Relaxed structures from a DFT study of CHCN adsorbed on Al-terminated RuAl(100)

They can include metastable forms and reference structures, such as a clean host or a free molecule. Learned potentials proposed many of the starting structures, and made any amorphous part.

A slab (Al48C2HNRu36), relaxed in rev-vdW-DF2 with the first 48 atoms held:
88
Lattice="10.7907 0 0 -4.1503 9.9606 0 0 0 25" pbc="T T F"
Al 0 0 6
Al 4.15 0.83 6
Al 8.3 1.66 6
Al 1.66 2.49 6
Al 5.81 3.32 6
Al -0.83 4.15 6
Al 3.32 4.98 6
Al 7.471 5.81 6
Al 0.83 6.64 6
Al 4.98 7.471 6
Al -1.66 8.3 6
Al 2.49 9.131 6
Ru 2.075 0.415 7.496
Ru 6.225 1.245 7.496
Ru -0.415 2.075 7.496
Ru 3.735 2.905 7.496
Ru 7.886 3.735 7.496
Ru 1.245 4.565 7.496
Ru 5.395 5.395 7.496
Ru -1.245 6.225 7.496
Ru 2.905 7.056 7.496
Ru 7.055 7.886 7.496
Ru 0.415 8.716 7.496
Ru 4.565 9.546 7.496
Al 0 0 8.993
Al 4.15 0.83 8.993
Al 8.3 1.66 8.993
Al 1.66 2.49 8.993
Al 5.81 3.32 8.993
Al -0.83 4.15 8.993
Al 3.32 4.98 8.993
Al 7.471 5.81 8.993
Al 0.83 6.64 8.993
Al 4.98 7.471 8.993
Al -1.66 8.3 8.993
Al 2.49 9.131 8.993
Ru 2.075 0.415 10.489
Ru 6.225 1.245 10.489
Ru -0.415 2.075 10.489
Ru 3.735 2.905 10.489
Ru 7.886 3.735 10.489
Ru 1.245 4.565 10.489
Ru 5.395 5.395 10.489
Ru -1.245 6.225 10.489
Ru 2.905 7.056 10.489
Ru 7.055 7.886 10.489
Ru 0.415 8.716 10.489
Ru 4.565 9.546 10.489
Al 4.146 0.824 12.001
Al 8.3 1.665 11.964
Al 1.681 2.45 11.976
Al 5.789 3.321 11.983
Al -0.867 4.157 11.959
Al 3.353 4.971 11.977
Al 7.48 5.813 11.985
Al 0.807 6.662 11.983
Al 5.001 7.466 11.96
Al -1.647 8.305 11.993
Al 2.469 9.152 11.964
Al -4.138 9.958 11.968
Ru 1.244 4.542 13.386
Ru 2.902 7.07 13.439
Ru 6.225 1.249 13.53
Ru -0.398 2.076 13.512
Ru 7.868 3.734 13.522
Ru 7.063 7.886 13.525
Ru 4.566 9.55 13.508
Ru 2.073 0.429 13.57
Ru 3.691 2.934 13.603
Ru 5.381 5.398 13.561
Ru -1.204 6.23 13.597
Ru 0.428 8.674 13.605
Al 10.785 0.001 14.794
Al 4.154 0.834 14.807
Al 8.316 1.669 14.782
Al 5.788 3.319 14.81
Al -0.815 4.131 14.751
Al 7.477 5.81 14.796
Al 4.962 7.478 14.77
Al -1.666 8.31 14.83
Al 2.508 9.116 14.789
Al 3.259 5.064 14.898
Al 1.618 2.503 14.975
Al 0.953 6.515 14.986
C 2.049 5.615 16.611
N 1.34 3.188 16.804
C 1.678 4.339 16.916
H 2.537 6.234 17.372

A slab (Al48C2HNRu36), relaxed in rev-vdW-DF2 with the first 48 atoms held:
88
Lattice="10.7907 0 0 -4.1503 9.9606 0 0 0 25" pbc="T T F"
Al 0 0 6
Al 4.15 0.83 6
Al 8.3 1.66 6
Al 1.66 2.49 6
Al 5.81 3.32 6
Al -0.83 4.15 6
Al 3.32 4.98 6
Al 7.471 5.81 6
Al 0.83 6.64 6
Al 4.98 7.471 6
Al -1.66 8.3 6
Al 2.49 9.131 6
Ru 2.075 0.415 7.496
Ru 6.225 1.245 7.496
Ru -0.415 2.075 7.496
Ru 3.735 2.905 7.496
Ru 7.886 3.735 7.496
Ru 1.245 4.565 7.496
Ru 5.395 5.395 7.496
Ru -1.245 6.225 7.496
Ru 2.905 7.056 7.496
Ru 7.055 7.886 7.496
Ru 0.415 8.716 7.496
Ru 4.565 9.546 7.496
Al 0 0 8.993
Al 4.15 0.83 8.993
Al 8.3 1.66 8.993
Al 1.66 2.49 8.993
Al 5.81 3.32 8.993
Al -0.83 4.15 8.993
Al 3.32 4.98 8.993
Al 7.471 5.81 8.993
Al 0.83 6.64 8.993
Al 4.98 7.471 8.993
Al -1.66 8.3 8.993
Al 2.49 9.131 8.993
Ru 2.075 0.415 10.489
Ru 6.225 1.245 10.489
Ru -0.415 2.075 10.489
Ru 3.735 2.905 10.489
Ru 7.886 3.735 10.489
Ru 1.245 4.565 10.489
Ru 5.395 5.395 10.489
Ru -1.245 6.225 10.489
Ru 2.905 7.056 10.489
Ru 7.055 7.886 10.489
Ru 0.415 8.716 10.489
Ru 4.565 9.546 10.489
Al 4.141 0.837 11.999
Al 8.275 1.669 11.959
Al 1.692 2.447 11.971
Al 5.799 3.327 11.999
Al -0.882 4.163 11.971
Al 3.373 4.967 11.975
Al 7.48 5.805 11.999
Al 0.797 6.684 11.975
Al 5.005 7.46 11.961
Al -1.65 8.293 11.999
Al 2.471 9.149 11.961
Al -4.132 9.94 11.96
Ru 1.246 4.566 13.338
Ru -0.422 2.064 13.437
Ru 2.909 7.062 13.438
Ru 6.217 1.253 13.531
Ru 7.066 7.881 13.531
Ru 4.565 9.545 13.499
Ru 2.07 0.426 13.575
Ru 3.682 2.943 13.644
Ru 7.898 3.735 13.575
Ru 5.378 5.396 13.579
Ru -1.19 6.191 13.643
Ru 0.422 8.7 13.579
Al 10.776 0.015 14.78
Al 4.15 0.836 14.818
Al 8.32 1.653 14.78
Al 5.803 3.32 14.822
Al 7.476 5.812 14.818
Al 4.965 7.479 14.778
Al -1.657 8.293 14.822
Al 2.504 9.12 14.777
Al 1.553 2.534 14.88
Al -0.749 4.069 14.879
Al 3.228 5.065 14.917
Al 0.944 6.587 14.917
N 0.588 3.577 16.454
C 1.971 5.658 16.642
C 1.239 4.555 16.825
H 2.374 6.263 17.457

A slab (Al48C2HNRu36), relaxed in rev-vdW-DF2 with the first 48 atoms held:
88
Lattice="10.7907 0 0 -4.1503 9.9606 0 0 0 25" pbc="T T F"
Al 0 0 6
Al 4.15 0.83 6
Al 8.3 1.66 6
Al 1.66 2.49 6
Al 5.81 3.32 6
Al -0.83 4.15 6
Al 3.32 4.98 6
Al 7.471 5.81 6
Al 0.83 6.64 6
Al 4.98 7.471 6
Al -1.66 8.3 6
Al 2.49 9.131 6
Ru 2.075 0.415 7.496
Ru 6.225 1.245 7.496
Ru -0.415 2.075 7.496
Ru 3.735 2.905 7.496
Ru 7.886 3.735 7.496
Ru 1.245 4.565 7.496
Ru 5.395 5.395 7.496
Ru -1.245 6.225 7.496
Ru 2.905 7.056 7.496
Ru 7.055 7.886 7.496
Ru 0.415 8.716 7.496
Ru 4.565 9.546 7.496
Al 0 0 8.993
Al 4.15 0.83 8.993
Al 8.3 1.66 8.993
Al 1.66 2.49 8.993
Al 5.81 3.32 8.993
Al -0.83 4.15 8.993
Al 3.32 4.98 8.993
Al 7.471 5.81 8.993
Al 0.83 6.64 8.993
Al 4.98 7.471 8.993
Al -1.66 8.3 8.993
Al 2.49 9.131 8.993
Ru 2.075 0.415 10.489
Ru 6.225 1.245 10.489
Ru -0.415 2.075 10.489
Ru 3.735 2.905 10.489
Ru 7.886 3.735 10.489
Ru 1.245 4.565 10.489
Ru 5.395 5.395 10.489
Ru -1.245 6.225 10.489
Ru 2.905 7.056 10.489
Ru 7.055 7.886 10.489
Ru 0.415 8.716 10.489
Ru 4.565 9.546 10.489
Al 0.001 0.002 11.967
Al 4.152 0.834 11.979
Al 8.303 1.667 11.972
Al 1.656 2.484 11.98
Al 5.806 3.317 11.978
Al -0.827 4.153 11.979
Al 3.323 4.984 11.983
Al 7.469 5.804 11.973
Al 0.828 6.636 11.978
Al 4.981 7.472 11.965
Al -1.655 8.306 11.972
Al 2.485 9.127 11.973
Ru 2.07 0.431 13.532
Ru 6.23 1.244 13.536
Ru -0.398 2.076 13.532
Ru 3.701 2.93 13.525
Ru 7.882 3.735 13.541
Ru 1.281 4.543 13.523
Ru 5.376 5.396 13.524
Ru -1.248 6.229 13.536
Ru 2.913 7.038 13.523
Ru 7.058 7.885 13.518
Ru 0.416 8.712 13.541
Ru 4.564 9.548 13.517
Al 4.138 0.862 14.785
Al 8.317 1.664 14.795
Al 5.767 3.324 14.794
Al -0.796 4.151 14.785
Al 7.451 5.807 14.791
Al 0.851 6.601 14.794
Al 4.982 7.473 14.786
Al -1.663 8.317 14.795
Al 2.494 9.111 14.791
Al 6.638 9.958 14.791
Al 1.636 2.455 15.003
Al 3.341 5.014 15.043
N 1.801 2.707 16.869
C 3.188 4.807 17.025
C 2.458 3.703 17.12
H 3.577 5.408 17.842

A slab (Al48C2HNRu36), relaxed in rev-vdW-DF2 with the first 48 atoms held:
88
Lattice="10.7907 0 0 -4.1503 9.9606 0 0 0 25" pbc="T T F"
Al 0 0 6
Al 4.15 0.83 6
Al 8.3 1.66 6
Al 1.66 2.49 6
Al 5.81 3.32 6
Al -0.83 4.15 6
Al 3.32 4.98 6
Al 7.471 5.81 6
Al 0.83 6.64 6
Al 4.98 7.471 6
Al -1.66 8.3 6
Al 2.49 9.131 6
Ru 2.075 0.415 7.496
Ru 6.225 1.245 7.496
Ru -0.415 2.075 7.496
Ru 3.735 2.905 7.496
Ru 7.886 3.735 7.496
Ru 1.245 4.565 7.496
Ru 5.395 5.395 7.496
Ru -1.245 6.225 7.496
Ru 2.905 7.056 7.496
Ru 7.055 7.886 7.496
Ru 0.415 8.716 7.496
Ru 4.565 9.546 7.496
Al 0 0 8.993
Al 4.15 0.83 8.993
Al 8.3 1.66 8.993
Al 1.66 2.49 8.993
Al 5.81 3.32 8.993
Al -0.83 4.15 8.993
Al 3.32 4.98 8.993
Al 7.471 5.81 8.993
Al 0.83 6.64 8.993
Al 4.98 7.471 8.993
Al -1.66 8.3 8.993
Al 2.49 9.131 8.993
Ru 2.075 0.415 10.489
Ru 6.225 1.245 10.489
Ru -0.415 2.075 10.489
Ru 3.735 2.905 10.489
Ru 7.886 3.735 10.489
Ru 1.245 4.565 10.489
Ru 5.395 5.395 10.489
Ru -1.245 6.225 10.489
Ru 2.905 7.056 10.489
Ru 7.055 7.886 10.489
Ru 0.415 8.716 10.489
Ru 4.565 9.546 10.489
Al 4.156 0.875 11.967
Al 8.281 1.652 11.989
Al 1.655 2.523 11.971
Al 5.811 3.299 11.989
Al -0.83 4.171 11.989
Al 3.325 4.951 11.971
Al 7.49 5.818 11.988
Al 0.824 6.594 11.971
Al 5.009 7.478 11.971
Al -1.699 8.278 11.967
Al 2.531 9.154 11.971
Al 6.609 9.953 11.971
Ru 0.416 8.715 13.346
Ru 2.058 0.427 13.443
Ru 2.918 7.047 13.444
Ru -0.429 2.085 13.527
Ru 7.886 3.735 13.539
Ru 5.41 5.386 13.529
Ru 6.188 1.185 13.631
Ru 3.734 2.882 13.567
Ru 1.247 4.592 13.573
Ru -1.203 6.284 13.632
Ru 7.076 7.896 13.566
Ru 4.543 9.535 13.573
Al 0.009 0.013 14.786
Al 8.287 1.651 14.812
Al 1.652 2.478 14.786
Al 5.809 3.301 14.809
Al -0.826 4.167 14.812
Al 3.329 4.992 14.784
Al 7.487 5.82 14.809
Al 4.973 7.459 14.784
Al 4.068 0.749 14.883
Al 0.916 6.733 14.92
Al -1.616 8.409 14.882
Al 2.439 9.017 14.919
N -0.568 9.376 16.45
C 1.509 7.991 16.644
C 0.408 8.726 16.83
H 2.117 7.59 17.458
